Relaxed surfaces of BeCa7Mn16As16 (Cm)

Miller indices refer to the conventional cell with roughly a = 13.8 Å, b = 16.8 Å, c = 7.3 Å, beta = 90.5°. A slab's termination, or an adsorbate's site, needn't be the most stable one. Unless it was free, the lattice is the bulk crystal's, which may come from another functional.

A (110) slab (32 As, 2 Be, 14 Ca and 32 Mn atoms), relaxed in r2SCAN with the first 30 atoms held:
80
Lattice="10.8863 0 0 0.1042 14.6538 0 0 0 25.6134" pbc="T T F"
As 6.481 2.455 11.391
As 6.533 9.782 11.391
Ca 9.255 3.761 11.454
As 1.168 4.875 11.476
Ca 9.307 11.087 11.454
As 1.22 12.202 11.476
Mn 4.348 1.251 12.11
Mn 4.4 8.578 12.11
Mn 1.753 2.551 12.201
Mn 1.805 9.878 12.201
As 10.473 1.237 12.667
As 4.915 6.142 12.729
As 10.525 8.564 12.667
As 4.967 13.468 12.729
Ca 7.636 0.027 12.76
Ca 7.688 7.354 12.76
Mn 2.778 4.929 13.414
Mn 0.1 6.121 13.384
Mn 2.83 12.255 13.414
Mn 0.152 13.448 13.384
As 3.334 2.493 14.105
Ca 6.078 3.721 14.13
As 8.827 4.945 14.149
As 3.386 9.82 14.105
Ca 6.13 11.048 14.13
As 8.879 12.272 14.149
Mn 1.176 1.274 14.743
Mn 9.38 2.502 14.703
Mn 1.229 8.601 14.743
Mn 9.432 9.829 14.703
As 6.313 1.615 7.552
As 6.364 8.942 7.552
Mn 5.953 6.693 8.563
Mn 6.005 14.02 8.564
Mn 7.558 3.554 8.664
Mn 7.61 10.881 8.664
Ca 1.612 3.694 8.826
As 4.253 4.87 8.756
Ca 1.663 11.02 8.827
As 4.305 12.197 8.756
As 9.959 2.391 8.895
As 10.011 9.717 8.895
Mn 7.982 0.972 9.336
Mn 8.031 8.3 9.338
Mn 4.826 2.427 9.386
Mn 4.877 9.755 9.386
As 7.958 5.879 9.93
As 8.01 13.205 9.93
As 2.596 1.255 10.188
As 2.648 8.582 10.188
Be 0.28 1.462 10.429
Be 0.332 8.789 10.429
Mn 3.234 6.147 10.705
Mn 3.286 13.474 10.705
Mn 5.803 4.83 10.766
Mn 5.855 12.157 10.766
Ca 4.574 7.272 15.341
Ca 4.626 14.599 15.341
As 1.74 6.164 15.443
As 1.792 13.491 15.443
As 7.218 1.376 15.644
As 7.27 8.703 15.644
Mn 10.433 4.934 16.104
Mn 10.485 12.262 16.104
Mn 7.671 6.234 16.249
Mn 7.723 13.561 16.249
Ca 2.946 3.815 16.582
Ca 2.998 11.142 16.582
As 0.163 2.507 16.816
As 0.216 9.834 16.816
Mn 7.713 3.652 16.883
As 5.595 4.956 16.866
Mn 7.765 10.979 16.882
As 5.647 12.283 16.866
Mn 9.045 1.038 17.276
Mn 9.097 8.365 17.277
Ca 0.979 7.269 17.942
Ca 1.031 14.595 17.943
As 9.34 6.015 18.116
As 9.392 13.341 18.116

A (001) slab (32 As, 2 Be, 14 Ca and 32 Mn atoms, net moment 1.7 μB), relaxed in r2SCAN with the first 28 atoms held:
80
Lattice="10.8863 0 0 -1.9992 10.7012 0 0 0 28.4911" pbc="T T F"
Mn 5.962 0.689 12.418
As 1.168 1.407 12.399
Mn 2.778 3.345 12.436
As 8.827 4.08 12.446
Mn -0.417 5.987 12.418
As 5.672 6.83 12.397
As 2.389 9.426 12.446
Mn 7.323 8.818 12.482
As 8.12 0.039 13.625
Mn 3.25 0.709 13.628
Mn 0.1 3.325 13.628
Mn 7.793 6.11 13.644
As -1.453 7.989 13.625
Mn 4.575 8.783 13.644
As 4.915 2.671 13.654
As 1.723 5.322 13.654
Ca 4.515 5.436 14.837
Ca 7.688 2.711 14.866
Ca 1.253 8.055 14.866
Mn 8.914 7.469 16.04
Mn 5.705 10.134 16.04
As 2.65 0.127 16.077
Mn 4.4 2.072 16.097
As -0.362 2.629 16.077
Mn 1.229 4.706 16.097
As 7.291 5.477 16.094
As 4.045 8.173 16.094
Be 0.353 0.425 16.291
Ca 7.613 2.727 7.81
Ca 4.457 5.367 7.75
Ca 1.283 7.985 7.81
As 2.584 0.048 8.621
As -0.427 2.548 8.621
Mn 4.273 1.943 8.836
Mn 1.125 4.557 8.836
As 7.236 5.368 8.757
As 3.948 8.099 8.757
Be 0.326 0.393 8.953
Mn 8.622 7.181 9.833
Mn 5.475 9.794 9.833
Mn 6.031 7.262 9.912
As 7.909 9.523 9.888
As 6.426 1.316 9.979
Mn 1.712 2.061 10.035
As 3.308 3.983 9.995
Mn 9.374 4.491 9.978
As 0.113 6.558 9.979
Mn 2.693 10.04 9.978
Ca 9.329 1.405 11.314
Ca 6.082 4.052 11.271
Ca 2.866 6.723 11.271
Ca -0.332 9.429 11.314
Mn 6.225 7.496 17.242
As 7.918 9.534 17.209
As 6.53 1.37 17.286
As 3.369 4.057 17.315
Mn 9.44 4.674 17.337
As 0.148 6.67 17.286
Mn 2.861 10.138 17.337
Mn 1.79 2.155 17.437
Ca 9.282 1.429 18.632
Ca 6.122 4.101 18.563
Ca 2.907 6.771 18.563
Ca -0.3 9.387 18.632
As 5.697 6.86 19.638
Mn 6.05 0.745 19.735
As 8.85 4.121 19.743
Mn -0.379 6.084 19.735
As 2.425 9.456 19.743
As 1.186 1.428 19.773
Mn 2.834 3.413 19.772
Mn 7.359 8.861 19.763
Mn 7.828 6.183 20.645
Mn 4.64 8.83 20.645
Mn 3.389 0.788 20.693
Mn 0.153 3.477 20.693
As 8.132 0.027 20.837
As 4.933 2.671 20.781
As 1.72 5.34 20.781
As -1.467 7.999 20.837
